Relaxed structures from a DFT study of the coincidence interface of RhAl(110) with O-terminated α-quartz SiO2(0001)

They can include metastable forms and reference structures, such as a clean host or a free molecule. Learned potentials proposed many of the starting structures, and made any amorphous part.

A slab (Al48O72Rh48Si30), relaxed in r2SCAN with the first 18 atoms held:
198
Lattice="0 8.4245 0 -14.8926 0 0 0 0 30.2454" pbc="T T F"
Si -10.457 2.583 23.079
Si -5.493 2.583 23.079
Si -0.529 2.583 23.079
Si -12.94 6.795 23.079
Si -7.975 6.795 23.079
Si -3.011 6.795 23.079
O -11.931 2.348 23.718
O -6.967 2.348 23.718
O -2.003 2.348 23.718
O -14.413 6.56 23.718
O -9.449 6.56 23.718
O -4.485 6.56 23.718
O -14.413 3.079 24.245
O -9.449 3.079 24.245
O -4.485 3.079 24.245
O -11.931 7.292 24.245
O -6.967 7.292 24.245
O -2.003 7.292 24.245
Al -12.468 0.596 5.021
Al -9.491 0.592 5.016
Al -6.508 0.59 5.011
Al -3.523 0.588 5.014
Al -0.55 0.588 5.02
Al -12.471 4.809 5.022
Al -9.487 4.812 5.018
Al -6.504 4.809 5.008
Al -3.533 4.806 5.012
Al -0.547 4.809 5.021
Rh -5.016 2.697 5.147
Rh -13.957 2.7 5.168
Rh -10.979 2.706 5.162
Rh -7.999 2.701 5.153
Rh -2.035 2.695 5.16
Rh -13.954 6.914 5.176
Rh -10.98 6.915 5.169
Rh -7.996 6.911 5.154
Rh -5.018 6.912 5.156
Rh -2.041 6.905 5.16
Al -9.482 2.704 7.139
Al -6.507 2.699 7.129
Al -3.525 2.696 7.137
Rh -13.958 0.596 7.234
Rh -10.976 0.607 7.22
Rh -7.992 0.583 7.21
Rh -5.015 0.593 7.215
Rh -2.042 0.578 7.221
Al -12.471 2.703 7.158
Al -0.554 2.7 7.151
Rh -13.956 4.809 7.229
Rh -10.973 4.808 7.223
Rh -7.991 4.82 7.219
Rh -5.022 4.799 7.21
Rh -2.048 4.813 7.22
Al -12.464 6.919 7.167
Al -9.484 6.918 7.155
Al -6.5 6.912 7.157
Al -3.536 6.909 7.157
Al -0.558 6.913 7.165
Rh -7.987 2.692 9.229
Rh -5.019 2.699 9.248
Rh -2.048 2.687 9.246
Al -12.477 0.594 9.304
Al -9.465 0.596 9.29
Al -6.486 0.584 9.297
Al -3.538 0.58 9.306
Al -0.558 0.596 9.307
Rh -13.965 2.709 9.285
Rh -10.966 2.701 9.28
Al -12.449 4.826 9.286
Al -9.467 4.822 9.287
Al -6.501 4.814 9.316
Al -3.556 4.808 9.303
Al -0.581 4.801 9.284
Rh -13.966 6.913 9.292
Rh -10.967 6.938 9.268
Rh -7.987 6.929 9.298
Rh -5.016 6.894 9.276
Rh -2.058 6.911 9.306
Rh -5.023 0.527 11.349
Al -12.457 2.717 11.344
Al -9.469 2.723 11.329
Al -6.464 2.736 11.315
Al -3.566 2.672 11.328
Rh -13.974 4.816 11.338
Rh -10.965 4.894 11.347
Rh -10.948 0.547 11.374
Rh -13.939 0.601 11.384
Rh -7.961 0.601 11.418
Rh -2.022 0.605 11.394
Rh -8.036 4.826 11.356
Rh -4.996 4.831 11.413
Rh -2.051 4.793 11.35
Al -12.479 6.943 11.41
Al -9.412 6.921 11.45
Al -6.552 6.874 11.44
Al -0.62 6.931 11.415
Al -0.565 2.653 11.452
Al -3.478 6.923 11.518
Rh -10.937 2.775 13.236
Rh -7.892 2.793 13.247
Rh -5.051 2.551 13.268
Rh -2.244 2.744 13.349
Al -0.597 4.686 13.316
Al -12.504 4.961 13.313
Rh -5.097 6.931 13.313
Al -9.441 0.836 13.434
Rh -13.859 2.743 13.362
Rh -14.089 6.923 13.361
Rh -10.888 6.898 13.408
Al -12.343 0.586 13.467
Al -6.567 0.613 13.686
Al -1.575 0.381 13.783
Al -9.239 4.822 13.773
Al -4.128 4.717 13.874
O -7.762 4.392 14.702
O -5.273 0.041 14.785
O -7.988 0.953 14.789
O -2.837 1.092 14.814
O -0.305 8.179 14.795
O -10.189 8.377 14.842
O -13.152 1.265 14.89
O -12.533 4.177 14.878
O -2.796 4.159 14.893
O -0.604 5.44 14.889
O -10.325 5.52 15.028
O -5.346 5.478 14.956
Si -3.975 0.366 15.748
Si -6.512 4.626 15.734
Si -8.981 0.218 15.928
Si -14.069 0.307 15.852
Si -11.369 4.601 15.933
Si -1.551 4.593 15.9
O -5.719 3.267 16.159
O -3.203 7.484 16.284
O -13.078 7.562 16.35
O -10.479 3.344 16.39
O -0.691 3.325 16.372
O -8.089 7.417 16.388
O -4.58 1.157 16.997
O -14.784 1.005 17.087
O -9.566 1.062 17.133
O -7.126 5.211 17.1
O -12.07 5.323 17.168
O -2.213 5.298 17.161
Si -5.321 2.485 17.567
Si -10.236 2.427 17.723
Si -0.409 2.418 17.7
Si -7.808 6.537 17.743
Si -12.767 6.687 17.706
Si -2.873 6.683 17.68
O -6.7 2.223 18.342
O -11.66 2.204 18.41
O -1.803 2.236 18.449
O -9.241 6.352 18.432
O -14.184 6.452 18.411
O -4.268 6.46 18.421
O -4.249 3.207 18.519
O -14.137 3.052 18.596
O -11.67 7.392 18.639
O -1.763 7.39 18.596
O -9.156 3.108 18.676
O -6.748 7.263 18.689
Si -7.749 2.833 19.448
Si -2.924 2.89 19.436
Si -0.399 7.08 19.444
Si -12.768 2.823 19.45
Si -10.303 7.058 19.471
Si -5.346 7.05 19.492
O -9.744 0.045 19.987
O -14.778 0.065 20.01
O -4.881 0.061 20.018
O -12.292 4.251 20.001
O -7.257 4.261 19.989
O -2.415 4.293 20.014
O -12.957 1.779 20.64
O -7.928 1.773 20.627
O -3.153 1.841 20.617
O -0.603 6.013 20.613
O -10.534 6.029 20.664
O -5.489 6.007 20.688
Si -13.899 0.622 21.275
Si -8.894 0.632 21.263
Si -4.003 0.631 21.278
Si -11.441 4.833 21.279
Si -6.435 4.837 21.288
Si -1.512 4.838 21.266
O -10.5 3.666 21.836
O -5.513 3.651 21.834
O -0.584 3.652 21.818
O -12.976 7.861 21.825
O -7.989 7.869 21.835
O -3.055 7.882 21.828
O -14.876 1.213 22.388
O -9.892 1.233 22.354
O -4.973 1.194 22.413
O -12.43 5.409 22.39
O -7.444 5.418 22.378
O -2.473 5.424 22.396

A slab (Al49O72Rh49Si30), relaxed in r2SCAN with the first 18 atoms held:
200
Lattice="0 8.4245 0 -14.8926 0 0 0 0 30.2454" pbc="T T F"
Si -10.457 2.583 23.079
Si -5.493 2.583 23.079
Si -0.529 2.583 23.079
Si -12.94 6.795 23.079
Si -7.975 6.795 23.079
Si -3.011 6.795 23.079
O -11.931 2.348 23.718
O -6.967 2.348 23.718
O -2.003 2.348 23.718
O -14.413 6.56 23.718
O -9.449 6.56 23.718
O -4.485 6.56 23.718
O -14.413 3.079 24.245
O -9.449 3.079 24.245
O -4.485 3.079 24.245
O -11.931 7.292 24.245
O -6.967 7.292 24.245
O -2.003 7.292 24.245
Al -12.965 0.663 4.883
Al -10.009 0.662 4.885
Al -7.037 0.664 4.879
Al -4.061 0.663 4.867
Al -1.068 0.661 4.873
Al -12.971 4.876 4.883
Al -10.001 4.88 4.891
Al -7.045 4.879 4.885
Al -4.063 4.877 4.877
Al -1.062 4.877 4.876
Rh -14.465 2.768 5.019
Rh -11.487 2.773 5.039
Rh -8.524 2.772 5.04
Rh -5.55 2.774 5.017
Rh -2.562 2.77 5.006
Rh -14.463 6.982 5.021
Rh -11.488 6.982 5.042
Rh -8.521 6.986 5.038
Rh -5.55 6.982 5.022
Rh -2.565 6.981 5.012
Al -12.975 2.77 7.021
Al -10.003 2.772 7.032
Al -7.037 2.771 7.016
Al -4.052 2.77 6.996
Al -1.073 2.769 6.993
Al -12.974 6.98 7.024
Al -10.003 6.98 7.044
Al -7.034 6.981 7.027
Al -4.065 6.98 7.005
Al -1.066 6.981 6.999
Rh -14.467 0.666 7.073
Rh -11.488 0.665 7.102
Rh -8.521 0.654 7.099
Rh -5.544 0.67 7.07
Rh -2.566 0.659 7.062
Rh -14.467 4.872 7.075
Rh -11.485 4.876 7.108
Rh -8.517 4.89 7.109
Rh -5.551 4.871 7.088
Rh -2.567 4.879 7.066
Al -1.072 0.661 9.126
Rh -14.474 2.775 9.128
Rh -8.515 2.778 9.136
Rh -5.545 2.752 9.13
Rh -2.562 2.761 9.097
Al -1.084 4.872 9.136
Rh -14.47 6.974 9.117
Rh -5.552 6.997 9.123
Rh -2.568 6.987 9.116
Al -12.991 0.652 9.157
Al -9.984 0.665 9.183
Al -7.033 0.657 9.153
Al -4.054 0.66 9.162
Rh -11.486 2.762 9.165
Al -12.962 4.882 9.162
Al -9.996 4.874 9.197
Al -7.023 4.881 9.205
Al -4.077 4.876 9.153
Rh -11.485 6.99 9.171
Rh -8.515 6.977 9.201
Rh -14.478 0.622 11.204
Rh -11.479 0.643 11.246
Rh -5.579 0.605 11.247
Rh -2.537 0.703 11.232
Al -13.011 2.756 11.219
Al -7.003 2.796 11.224
Al -4.068 2.768 11.189
Al -1.069 2.759 11.219
Rh -2.57 4.839 11.175
Rh -14.463 4.914 11.205
Rh -5.531 4.916 11.227
Al -4.051 6.978 11.204
Al -1.091 6.978 11.194
Rh -8.496 0.664 11.273
Al -9.995 2.806 11.313
Rh -11.507 4.884 11.258
Rh -8.553 4.856 11.319
Al -12.961 6.979 11.301
Al -9.962 6.957 11.35
Al -7.101 6.941 11.364
Rh -5.488 2.792 13.141
Rh -2.586 6.882 13.113
Al -9.985 0.862 13.224
Rh -14.52 2.738 13.153
Rh -11.6 2.748 13.21
Rh -2.605 2.815 13.182
Rh -5.52 6.914 13.189
Rh -14.571 6.996 13.231
Al -12.968 0.594 13.281
Al -4.064 0.668 13.264
Rh -8.344 2.729 13.264
Al -1.06 4.819 13.253
Al -13.067 5.004 13.323
Rh -11.384 6.964 13.337
Al -6.727 0.663 13.688
Al -9.084 5.095 13.726
Al -1.316 0.707 13.754
Al -4.04 4.86 13.895
O -12.392 4.145 14.707
O -7.818 4.325 14.704
O -10.131 8.389 14.712
O -5.229 0.108 14.751
O -2.929 0.95 14.783
O -5.449 5.443 14.85
O -7.921 1.195 14.885
O -13.111 1.295 14.9
O -0.809 5.39 14.908
O -10.332 5.613 14.853
O -0.318 8.27 14.94
O -2.964 3.997 15.046
Si -6.556 4.592 15.716
Si -8.988 0.334 15.818
Si -11.292 4.661 15.804
Si -4.005 0.292 15.885
Si -13.986 0.366 15.914
Si -1.666 4.479 15.944
O -5.744 3.272 16.198
O -10.391 3.45 16.342
O -8.104 7.52 16.322
O -0.707 3.26 16.367
O -3.264 7.399 16.38
O -13.018 7.594 16.366
O -9.66 1.095 17.046
O -12.079 5.332 17.018
O -7.148 5.281 17.036
O -4.62 1.134 17.072
O -14.653 1.038 17.197
O -2.25 5.197 17.244
Si -5.351 2.496 17.604
Si -0.394 2.426 17.74
Si -10.262 2.477 17.655
Si -7.805 6.627 17.665
Si -12.743 6.665 17.675
Si -2.871 6.592 17.768
O -11.715 2.29 18.304
O -6.729 2.23 18.369
O -14.155 6.42 18.392
O -9.209 6.399 18.396
O -1.808 2.22 18.455
O -4.257 3.201 18.54
O -4.252 6.401 18.531
O -11.657 7.324 18.647
O -6.713 7.313 18.611
O -1.733 7.345 18.602
O -14.184 3.143 18.652
O -9.195 3.084 18.677
Si -12.774 2.862 19.423
Si -2.923 2.885 19.447
Si -0.355 7.052 19.438
Si -7.795 2.833 19.461
Si -10.275 7.05 19.462
Si -5.376 7.06 19.509
O -14.753 0.042 20.005
O -9.758 0.049 19.989
O -4.894 0.07 20.027
O -12.261 4.271 19.991
O -7.304 4.26 20.002
O -2.41 4.288 20.021
O -12.933 1.776 20.586
O -7.951 1.777 20.646
O -3.151 1.839 20.628
O -0.57 5.993 20.612
O -10.468 6.011 20.657
O -5.585 6.043 20.713
Si -13.875 0.631 21.256
Si -8.911 0.625 21.27
Si -4.007 0.63 21.284
Si -11.41 4.842 21.272
Si -6.479 4.829 21.3
Si -1.5 4.838 21.268
O -10.491 3.659 21.834
O -5.53 3.654 21.831
O -0.579 3.654 21.825
O -12.96 7.876 21.834
O -7.997 7.859 21.827
O -3.061 7.878 21.826
O -14.855 1.232 22.364
O -9.902 1.22 22.37
O -4.973 1.193 22.42
O -12.405 5.425 22.376
O -7.475 5.393 22.41
O -2.465 5.43 22.39

A slab (Al49O72Rh49Si30), relaxed in r2SCAN with the first 18 atoms held:
200
Lattice="0 8.4245 0 -14.8926 0 0 0 0 30.2454" pbc="T T F"
Si -10.457 2.583 23.079
Si -5.493 2.583 23.079
Si -0.529 2.583 23.079
Si -12.94 6.795 23.079
Si -7.975 6.795 23.079
Si -3.011 6.795 23.079
O -11.931 2.348 23.718
O -6.967 2.348 23.718
O -2.003 2.348 23.718
O -14.413 6.56 23.718
O -9.449 6.56 23.718
O -4.485 6.56 23.718
O -14.413 3.079 24.245
O -9.449 3.079 24.245
O -4.485 3.079 24.245
O -11.931 7.292 24.245
O -6.967 7.292 24.245
O -2.003 7.292 24.245
Al -12.881 0.906 4.87
Al -9.92 0.907 4.869
Al -6.939 0.907 4.868
Al -3.961 0.906 4.856
Al -0.979 0.907 4.865
Al -12.886 5.12 4.874
Al -9.908 5.121 4.876
Al -6.948 5.123 4.868
Al -3.964 5.123 4.862
Al -0.974 5.121 4.863
Rh -14.376 3.013 5.01
Rh -11.4 3.017 5.021
Rh -8.43 3.013 5.015
Rh -5.453 3.016 5.007
Rh -2.469 3.015 4.998
Rh -14.377 7.225 5.01
Rh -11.399 7.224 5.021
Rh -8.429 7.23 5.019
Rh -5.452 7.224 4.998
Rh -2.469 7.228 5.005
Al -12.886 3.012 7.009
Al -9.914 3.014 7.012
Al -6.944 3.017 6.995
Al -3.958 3.016 6.985
Al -0.982 3.012 6.987
Al -12.888 7.221 7.004
Al -9.909 7.221 7.018
Al -6.935 7.226 7.007
Al -3.967 7.226 6.995
Al -0.979 7.225 6.997
Rh -14.38 0.908 7.062
Rh -11.4 0.906 7.079
Rh -8.428 0.904 7.076
Rh -5.446 0.899 7.053
Rh -2.474 0.906 7.059
Rh -14.38 5.116 7.066
Rh -11.394 5.117 7.091
Rh -8.423 5.124 7.083
Rh -5.455 5.133 7.071
Rh -2.473 5.124 7.056
Al -12.905 0.892 9.144
Al -6.931 0.907 9.128
Al -0.985 0.899 9.131
Rh -14.387 3.013 9.115
Rh -11.397 2.996 9.146
Rh -8.426 3.022 9.119
Rh -5.452 2.996 9.079
Rh -2.472 3.008 9.097
Al -12.877 5.117 9.149
Al -3.976 5.121 9.132
Al -0.998 5.116 9.135
Rh -14.379 7.215 9.106
Rh -11.397 7.228 9.134
Rh -5.452 7.249 9.14
Rh -2.482 7.231 9.117
Al -9.898 0.903 9.16
Al -3.961 0.906 9.161
Al -9.891 5.111 9.188
Al -6.935 5.12 9.184
Rh -8.416 7.217 9.15
Rh -14.393 0.861 11.194
Rh -11.401 0.86 11.23
Rh -8.387 0.944 11.194
Rh -2.464 0.928 11.242
Al -12.924 2.989 11.205
Al -6.932 3.034 11.211
Al -3.972 3.007 11.18
Al -0.99 2.996 11.212
Rh -14.383 5.147 11.197
Rh -11.42 5.112 11.221
Rh -5.411 5.133 11.171
Rh -2.496 5.099 11.183
Al -9.901 7.193 11.242
Al -0.998 7.216 11.188
Rh -5.478 0.896 11.259
Al -9.884 3.044 11.301
Rh -8.422 5.085 11.304
Al -12.871 7.21 11.283
Al -6.885 7.178 11.3
Al -3.995 7.22 11.268
Rh -14.448 2.913 13.138
Rh -5.441 3.043 13.142
Rh -2.489 7.1 13.12
Rh -8.399 7.312 13.136
Al -9.902 1.052 13.201
Rh -11.492 2.95 13.169
Rh -2.525 3.032 13.167
Rh -14.455 7.217 13.205
Al -12.861 0.832 13.343
Al -4.001 0.919 13.273
Rh -8.26 2.894 13.275
Al -0.964 5.061 13.279
Al -12.972 5.209 13.3
Rh -11.286 7.112 13.308
Al -6.671 0.729 13.695
Al -1.228 0.955 13.813
Al -9.199 5.128 13.899
Al -3.899 5.165 13.878
O -5.523 5.13 14.524
O -5.145 0.144 14.58
O -9.889 0.08 14.675
O -12.508 4.227 14.697
O -2.879 0.975 14.809
O -7.949 4.302 14.869
O -0.252 8.403 14.927
O -12.944 1.303 15.032
O -7.738 1.419 14.969
O -2.906 4.166 15.009
O -0.651 5.416 14.977
O -10.485 5.691 14.978
Si -6.54 4.551 15.673
Si -4.023 0.276 15.82
Si -8.809 0.507 15.837
Si -1.592 4.525 15.949
Si -11.435 4.67 15.854
Si -13.911 0.386 15.95
O -5.736 3.272 16.253
O -10.501 3.456 16.335
O -3.321 7.354 16.326
O -7.943 7.679 16.339
O -0.731 3.229 16.367
O -13.047 7.532 16.384
O -6.969 5.432 16.945
O -4.679 1.074 17.022
O -9.609 1.167 17.044
O -12.221 5.244 17.115
O -14.602 1.039 17.235
O -2.192 5.227 17.255
Si -5.361 2.444 17.615
Si -7.725 6.696 17.632
Si -0.378 2.421 17.749
Si -10.27 2.519 17.657
Si -12.788 6.639 17.72
Si -2.88 6.603 17.745
O -9.168 6.435 18.292
O -6.741 2.195 18.387
O -11.692 2.274 18.352
O -1.78 2.201 18.48
O -4.245 3.115 18.549
O -4.255 6.392 18.517
O -14.196 6.452 18.45
O -14.172 3.165 18.647
O -9.184 3.16 18.645
O -11.645 7.286 18.634
O -1.772 7.397 18.587
O -6.709 7.331 18.686
Si -12.774 2.867 19.435
Si -10.234 7.027 19.405
Si -7.803 2.851 19.454
Si -2.906 2.858 19.46
Si -5.345 7.061 19.528
Si -0.415 7.091 19.459
O -9.739 0.023 19.967
O -14.804 0.073 20.031
O -4.845 0.071 20.025
O -12.261 4.274 20.004
O -7.269 4.269 19.983
O -2.425 4.279 20.021
O -12.956 1.784 20.597
O -8 1.807 20.644
O -10.402 5.966 20.59
O -0.641 6.027 20.627
O -3.11 1.838 20.668
O -5.541 6.044 20.736
Si -13.891 0.636 21.266
Si -8.927 0.624 21.261
Si -3.985 0.633 21.298
Si -11.376 4.848 21.257
Si -6.462 4.836 21.295
Si -1.528 4.835 21.273
O -10.476 3.66 21.837
O -5.529 3.651 21.832
O -0.587 3.661 21.826
O -12.977 7.875 21.832
O -7.999 7.876 21.839
O -3.042 7.877 21.834
O -14.858 1.227 22.388
O -9.929 1.212 22.358
O -4.969 1.191 22.421
O -7.472 5.402 22.393
O -2.493 5.412 22.405
O -12.358 5.453 22.36

A slab (Al49O72Rh49Si30), relaxed in r2SCAN with the first 18 atoms held:
200
Lattice="0 8.4245 0 -14.8926 0 0 0 0 30.2454" pbc="T T F"
Si -10.457 2.583 23.079
Si -5.493 2.583 23.079
Si -0.529 2.583 23.079
Si -12.94 6.795 23.079
Si -7.975 6.795 23.079
Si -3.011 6.795 23.079
O -11.931 2.348 23.718
O -6.967 2.348 23.718
O -2.003 2.348 23.718
O -14.413 6.56 23.718
O -9.449 6.56 23.718
O -4.485 6.56 23.718
O -14.413 3.079 24.245
O -9.449 3.079 24.245
O -4.485 3.079 24.245
O -11.931 7.292 24.245
O -6.967 7.292 24.245
O -2.003 7.292 24.245
Al -12.721 0.666 4.893
Al -9.762 0.666 4.88
Al -6.777 0.664 4.875
Al -3.787 0.661 4.868
Al -0.814 0.662 4.884
Al -12.726 4.88 4.894
Al -9.751 4.882 4.891
Al -6.782 4.881 4.882
Al -3.795 4.878 4.879
Al -0.805 4.877 4.885
Rh -14.213 2.77 5.035
Rh -11.241 2.778 5.042
Rh -8.27 2.773 5.023
Rh -5.285 2.774 5.013
Rh -2.3 2.768 5.021
Rh -14.214 6.985 5.036
Rh -11.239 6.985 5.044
Rh -8.267 6.986 5.031
Rh -5.284 6.983 5.008
Rh -2.301 6.977 5.028
Al -12.726 2.774 7.033
Al -9.751 2.779 7.024
Al -6.78 2.775 6.998
Al -3.792 2.77 6.999
Al -0.816 2.769 7.014
Al -12.725 6.985 7.031
Al -9.746 6.984 7.035
Al -6.768 6.983 7.015
Al -3.8 6.979 7.01
Al -0.817 6.981 7.025
Rh -14.219 0.666 7.091
Rh -11.237 0.672 7.101
Rh -8.267 0.664 7.078
Rh -5.281 0.657 7.057
Rh -2.308 0.657 7.081
Rh -14.216 4.877 7.09
Rh -11.232 4.882 7.112
Rh -8.259 4.887 7.096
Rh -5.288 4.885 7.076
Rh -2.308 4.875 7.09
Al -6.771 0.665 9.119
Rh -2.31 2.749 9.133
Rh -14.227 2.78 9.142
Rh -8.259 2.786 9.123
Rh -5.29 2.763 9.083
Rh -14.217 6.976 9.139
Rh -5.282 6.988 9.137
Al -12.742 0.664 9.164
Al -9.729 0.674 9.171
Al -3.805 0.654 9.163
Al -0.824 0.658 9.155
Rh -11.231 2.771 9.169
Al -12.708 4.885 9.169
Al -9.729 4.885 9.2
Al -6.763 4.885 9.199
Al -3.813 4.876 9.157
Al -0.835 4.872 9.159
Rh -11.231 7 9.162
Rh -8.248 6.986 9.162
Rh -2.319 6.984 9.154
Rh -14.237 0.644 11.216
Rh -5.319 0.624 11.209
Rh -8.215 0.723 11.201
Al -12.75 2.77 11.232
Al -6.771 2.815 11.204
Al -3.822 2.753 11.181
Rh -2.315 4.846 11.219
Rh -14.216 4.9 11.208
Rh -5.219 4.899 11.245
Al -0.843 6.974 11.228
Rh -11.236 0.654 11.25
Rh -2.317 0.657 11.289
Al -0.84 2.738 11.269
Al -9.726 2.821 11.305
Rh -11.245 4.906 11.263
Rh -8.269 4.861 11.295
Al -6.701 6.929 11.301
Al -12.707 6.992 11.296
Al -9.715 6.985 11.271
Al -3.837 6.955 11.323
Rh -5.305 2.748 13.103
Rh -8.16 7.13 13.15
Al -3.914 0.597 13.243
Al -9.691 0.833 13.199
Rh -14.249 2.744 13.187
Rh -11.313 2.785 13.212
Rh -2.464 2.83 13.22
Rh -2.304 6.889 13.224
Rh -14.286 7.004 13.212
Al -12.695 0.596 13.312
Rh -8.122 2.744 13.263
Al -0.759 4.754 13.265
Al -12.815 5.034 13.313
Rh -11.098 6.976 13.334
Al -1.121 0.77 13.693
Al -6.604 0.606 13.789
Al -9.165 4.948 13.809
Al -4.251 5.079 13.805
O -5.058 0.059 14.633
O -2.807 0.99 14.74
O -12.33 4.105 14.728
O -10.008 0.1 14.763
O -7.839 4.263 14.778
O -1.127 5.566 14.802
O -12.998 1.326 14.896
O -3.136 4.07 14.872
O -5.553 5.563 14.863
O -0.185 8.276 14.88
O -7.734 1.299 15.015
O -10.349 5.633 14.955
Si -6.559 4.651 15.739
Si -3.935 0.352 15.833
Si -1.886 4.553 15.843
Si -13.922 0.43 15.897
Si -8.861 0.447 15.883
Si -11.316 4.671 15.881
O -5.712 3.351 16.223
O -0.819 3.417 16.28
O -10.383 3.497 16.433
O -3.186 7.495 16.389
O -8.04 7.58 16.364
O -12.985 7.685 16.449
O -4.629 1.182 16.986
O -12.165 5.347 17.046
O -14.696 1.179 17.07
O -9.591 1.152 17.112
O -7.19 5.3 17.071
O -2.463 5.193 17.18
Si -5.366 2.519 17.588
Si -0.432 2.557 17.636
Si -10.253 2.503 17.722
Si -7.843 6.641 17.694
Si -12.787 6.69 17.719
Si -2.956 6.618 17.76
O -6.753 2.235 18.341
O -11.726 2.286 18.321
O -9.292 6.426 18.347
O -1.816 2.292 18.392
O -14.229 6.439 18.369
O -4.375 6.468 18.454
O -14.189 3.224 18.556
O -4.287 3.179 18.574
O -11.727 7.31 18.74
O -6.824 7.315 18.728
O -1.811 7.274 18.658
O -9.218 3.115 18.77
Si -12.819 2.887 19.392
Si -2.925 2.89 19.435
Si -7.781 2.837 19.475
Si -0.406 7.035 19.455
Si -10.303 7.051 19.479
Si -5.429 7.087 19.531
O -14.807 0.029 20.008
O -9.765 0.045 20.002
O -4.907 0.088 20.031
O -12.285 4.279 19.988
O -7.266 4.258 20.008
O -2.425 4.294 20.024
O -13.029 1.797 20.543
O -3.104 1.812 20.599
O -0.562 5.975 20.636
O -7.925 1.765 20.65
O -10.448 5.991 20.664
O -5.548 6.049 20.734
Si -13.913 0.626 21.246
Si -8.902 0.626 21.271
Si -3.991 0.633 21.274
Si -11.417 4.836 21.266
Si -6.455 4.838 21.308
Si -1.512 4.828 21.276
O -10.508 3.647 21.828
O -0.588 3.641 21.818
O -5.511 3.661 21.841
O -12.978 7.885 21.831
O -7.991 7.857 21.829
O -3.059 7.87 21.819
O -14.872 1.22 22.376
O -9.891 1.224 22.372
O -4.946 1.206 22.414
O -12.405 5.43 22.37
O -7.465 5.396 22.41
O -2.47 5.422 22.402
